Relaxed surfaces of Zr2SnN (P63/mmc)

Miller indices refer to the conventional cell with roughly a = 3.4 Å, c = 14.4 Å. A slab's termination, or an adsorbate's site, needn't be the most stable one. Unless it was free, the lattice is the bulk crystal's, which may come from another functional.

A (10-10) slab (8 N, 8 Sn and 16 Zr atoms), relaxed in r2SCAN:
32
Lattice="3.3047 0 0 0 14.6293 0 0 0 27.4018" pbc="T T F"
Sn 1.652 3.657 7.54
Zr 0 1.314 8.664
Zr 0 6 8.664
N 1.652 0.015 9.392
N 1.652 7.299 9.392
Sn 0 3.657 10.446
Zr 0 8.471 10.366
Zr 0 13.473 10.366
Sn 1.652 10.972 10.939
Zr 1.652 1.27 11.39
Zr 1.652 6.045 11.39
N 0 7.327 12.289
N 0 14.617 12.289
Zr 1.652 8.588 13.218
Zr 1.652 13.356 13.218
Sn 1.652 3.657 13.347
Sn 0 10.972 14.055
Zr 0 1.274 14.183
Zr 0 6.041 14.183
N 1.652 0.012 15.113
N 1.652 7.302 15.113
Zr 0 8.584 16.012
Zr 0 13.36 16.012
Sn 0 3.657 16.463
Zr 1.652 1.156 17.036
Zr 1.652 6.159 17.036
Sn 1.652 10.972 16.955
N 0 7.33 18.01
N 0 14.614 18.01
Zr 1.652 8.629 18.737
Zr 1.652 13.315 18.737
Sn 0 10.972 19.862

A (10-11) slab (8 N, 8 Sn and 16 Zr atoms), relaxed in r2SCAN with the first 13 atoms held:
32
Lattice="3.3047 0 0 1.6524 14.9067 0 0 0 27.1778" pbc="T T F"
N 1.652 13.808 11.479
Zr 1.652 5.032 11.706
Zr 3.305 12.394 12.174
Sn 1.652 9.852 12.649
N 3.305 6.08 12.883
Sn 1.652 2.307 13.117
Zr 1.652 14.672 13.592
Zr 1.652 7.127 14.06
N 3.305 13.258 14.288
Zr 3.305 4.483 14.515
Zr 1.652 11.844 14.983
Sn 3.305 9.303 15.458
N 1.652 5.53 15.692
Sn 1.652 3.391 7.487
Zr 3.304 0.848 8.161
N 3.305 14.333 8.644
Zr 3.304 5.519 9.034
Zr 1.652 13.006 9.388
Sn 3.304 10.404 9.661
N 1.652 6.641 10.019
Sn 3.305 2.859 10.303
Zr 1.652 0.319 10.831
Zr 3.305 7.656 11.137
Sn 3.304 1.701 16.219
Zr 3.304 14.036 16.395
Zr 3.305 6.685 16.844
N 1.652 12.714 17.164
Zr 1.652 4.031 17.305
Zr 3.305 11.299 17.604
N 3.305 4.998 18.501
Sn 1.652 8.871 18.701
Zr 1.652 6.088 19.418

A (20-21) slab (16 N, 16 Sn and 32 Zr atoms), relaxed in r2SCAN with the first 28 atoms held:
64
Lattice="3.3047 0 0 1.6524 29.3983 0 0 0 28.2958" pbc="T T F"
Zr 1.652 20.127 11.773
Sn 1.652 2.99 12.013
N 3.305 14.003 12.132
Sn 1.652 25.015 12.251
Zr 1.652 7.878 12.491
Zr 3.305 0.505 12.729
N 3.305 21.283 12.844
Zr 1.652 12.662 12.959
Zr 3.305 5.289 13.197
Sn 1.652 17.55 13.437
N 3.305 28.562 13.556
Sn 3.305 10.177 13.675
Zr 1.652 22.438 13.916
Zr 3.305 15.065 14.153
N 1.652 6.444 14.268
Zr 1.652 27.221 14.384
Zr 3.305 19.849 14.621
Sn 3.305 2.711 14.862
N 1.652 13.724 14.98
Sn 3.305 24.737 15.099
Zr 3.305 7.599 15.34
Zr 1.652 0.227 15.577
N 1.652 21.004 15.692
Zr 3.305 12.383 15.808
Zr 1.652 5.01 16.045
Sn 3.305 17.271 16.286
N 1.652 28.284 16.405
Sn 1.652 9.898 16.523
Zr 3.305 5.792 7.779
Sn 1.652 18.137 7.758
N 1.652 6.971 8.58
Zr 3.305 15.654 8.647
Sn 3.305 3.088 8.767
Zr 3.305 20.405 9.106
N 1.652 14.286 9.247
Zr 3.305 8.046 9.683
N 1.652 21.64 9.975
Zr 1.652 0.759 10.083
Zr 3.305 13.038 10.116
Zr 1.652 5.456 10.395
Sn 1.652 10.487 10.524
Sn 3.305 17.843 10.591
N 1.652 28.78 10.665
Zr 3.305 22.674 11.092
N 3.305 6.7 11.444
Zr 1.652 15.36 11.354
Zr 3.305 27.542 11.566
Zr 3.305 22.169 16.715
Zr 1.652 14.744 16.975
N 3.305 6.123 17.111
Zr 3.305 26.93 17.179
Zr 1.652 19.619 17.442
Sn 1.652 2.448 17.885
N 3.305 13.51 17.869
Sn 1.652 24.45 17.936
Zr 1.652 7.32 18.002
Zr 1.652 29.277 18.408
Zr 1.652 12.122 18.474
N 3.305 20.669 18.543
Sn 3.305 9.611 19.342
N 3.305 28.023 19.272
Zr 1.652 21.901 19.41
Zr 1.652 26.65 19.88
Sn 3.305 24.162 20.767

A (10-12) slab (8 N, 8 Sn and 16 Zr atoms), relaxed in r2SCAN:
32
Lattice="3.3047 0 0 0 15.7093 0 0 0 25.6864" pbc="T T F"
Zr 0 4.807 7.686
Sn 0 1.958 7.954
Zr 1.652 15.116 8.676
N 1.652 5.712 8.784
N 0 13.641 8.871
Sn 0 9.557 9.073
Zr 1.652 12.191 9.35
Zr 0 6.534 10.059
Zr 1.652 3.819 10.166
Sn 1.652 1.016 11.107
Zr 0 14.13 11.189
N 0 4.715 11.489
N 1.652 12.58 11.536
Sn 1.652 8.493 11.796
Zr 0 11.06 11.942
Zr 1.652 5.525 12.816
Zr 0 2.885 12.871
Zr 1.652 13.059 13.744
Sn 0 15.626 13.89
N 1.652 3.695 14.197
N 0 11.539 14.15
Zr 1.652 9.989 14.498
Sn 0 7.394 14.579
Zr 0 4.591 15.52
Zr 1.652 1.876 15.628
Zr 0 11.928 16.336
Sn 1.652 14.562 16.614
N 1.652 10.478 16.815
N 0 2.698 16.902
Zr 0 9.003 17.011
Sn 1.652 6.451 17.732
Zr 1.652 3.603 18
